Relaxed crystal structures

Ba2SrIn2O6 (I4/mmm), relaxed in HSE06:
{"group": "I4/mmm", "cell": {"a": 4.155, "c": 21.055}, "sites": [["Sr", "2a", 0, 0, 0], ["Ba", "4e", 0, 0, 0.1816], ["In", "4e", 0, 0, 0.5974], ["O", "8g", 0, 0.5, 0.0777], ["O", "4e", 0, 0, 0.6965]]}

Ba2CaIn2O6 (I4/mmm), relaxed in HSE06:
{"group": "I4/mmm", "cell": {"a": 4.117, "c": 20.685}, "sites": [["Ca", "2a", 0, 0, 0], ["Ba", "4e", 0, 0, 0.1806], ["In", "4e", 0, 0, 0.5934], ["O", "8g", 0, 0.5, 0.073], ["O", "4e", 0, 0, 0.6949]]}

Ba8Pb4O15 (P4mm), no spin, relaxed in HSE06:
{"group": "P4mm", "cell": {"a": 6.213, "c": 12.99}, "sites": [["Pb", "1a", 0, 0, 0.015], ["Pb", "1b", 0.5, 0.5, 0.002], ["Pb", "2c", 0.5, 0, 0.5021], ["Ba", "2c", 0.5, 0, 0.1402], ["Ba", "2c", 0.5, 0, 0.8615], ["Ba", "1a", 0, 0, 0.3712], ["Ba", "1a", 0, 0, 0.6542], ["Ba", "1b", 0.5, 0.5, 0.3578], ["Ba", "1b", 0.5, 0.5, 0.6465], ["O", "4d", 0.258, 0.258, 0.0062], ["O", "4d", 0.2445, 0.2445, 0.5005], ["O", "1a", 0, 0, 0.8477], ["O", "1b", 0.5, 0.5, 0.1712], ["O", "1b", 0.5, 0.5, 0.8337], ["O", "2c", 0.5, 0, 0.338], ["O", "2c", 0.5, 0, 0.6643]]}

Ba2PbO4 (Cmce), relaxed in HSE06:
{"group": "Cmce", "cell": {"a": 6.093, "b": 13.14, "c": 6.16}, "sites": [["Ba", "8f", 0, 0.1447, 0.4883], ["Pb", "4a", 0, 0, 0], ["O", "8e", 0.25, 0.4861, 0.25], ["O", "8f", 0, 0.1613, 0.0406]]}

Ba5SrIn4O12 (Cmmm), relaxed in HSE06:
{"group": "Cmmm", "cell": {"a": 5.908, "b": 21.328, "c": 5.908}, "sites": [["Sr", "2a", 0, 0, 0], ["Ba", "2c", 0.5, 0, 0.5], ["Ba", "4i", 0, 0.1815, 0], ["Ba", "4j", 0, 0.6833, 0.5], ["In", "4i", 0, 0.6002, 0], ["In", "4j", 0, 0.1, 0.5], ["O", "16r", 0.2455, 0.0809, 0.2456], ["O", "4i", 0, 0.6975, 0], ["O", "4j", 0, 0.1975, 0.5]]}

KBa4LaIn4O12 (Cmmm), relaxed in HSE06:
{"group": "Cmmm", "cell": {"a": 5.895, "b": 21.008, "c": 5.892}, "sites": [["La", "2a", 0, 0, 0], ["K", "2c", 0.5, 0, 0.5], ["Ba", "4i", 0, 0.1818, 0], ["Ba", "4j", 0, 0.6814, 0.5], ["In", "4i", 0, 0.597, 0], ["In", "4j", 0, 0.0973, 0.5], ["O", "16r", 0.2371, 0.0783, 0.2375], ["O", "4i", 0, 0.6959, 0], ["O", "4j", 0, 0.1968, 0.5]]}

Ba2SrIn2O6 (I4/mmm), no spin, relaxed in HSE06:
{"group": "I4/mmm", "cell": {"a": 4.155, "c": 21.055}, "sites": [["Ba", "4e", 0, 0, 0.1816], ["Sr", "2a", 0, 0, 0], ["In", "4e", 0, 0, 0.4026], ["O", "4e", 0, 0, 0.3035], ["O", "8g", 0, 0.5, 0.0777]]}

Ba2SrIn2O6 (C2/m), relaxed in HSE06:
{"group": "C2/m", "cell": {"a": 21.758, "b": 4.175, "c": 8.321, "beta": 101.01}, "sites": [["Ba", "2a", 0, 0, 0], ["Ba", "2c", 0, 0, 0.5], ["Sr", "4i", 0.186, 0, 0.0878], ["Ba", "4i", 0.183, 0, 0.5929], ["In", "4i", 0.604, 0, 0.298], ["In", "4i", 0.6052, 0, 0.8058], ["O", "4i", 0.7002, 0, 0.3354], ["O", "4i", 0.7019, 0, 0.8654], ["O", "4i", 0.0846, 0, 0.2926], ["O", "4i", 0.0877, 0, 0.7943], ["O", "4i", 0.5827, 0, 0.0404], ["O", "4i", 0.5866, 0, 0.5437]]}

Ba2SrIn2O6 (C2/c), relaxed in HSE06:
{"group": "C2/c", "cell": {"a": 9.693, "b": 10.265, "c": 11.677, "beta": 142.59}, "sites": [["In", "4a", 0, 0, 0], ["In", "4e", 0, 0.0037, 0.25], ["Sr", "4e", 0, 0.358, 0.25], ["Ba", "8f", 0.545, 0.8196, 0.6104], ["O", "8f", 0.2623, 0.9358, 0.2879], ["O", "8f", 0.9653, 0.1635, 0.0987], ["O", "8f", 0.775, 0.9094, 0.9744]]}
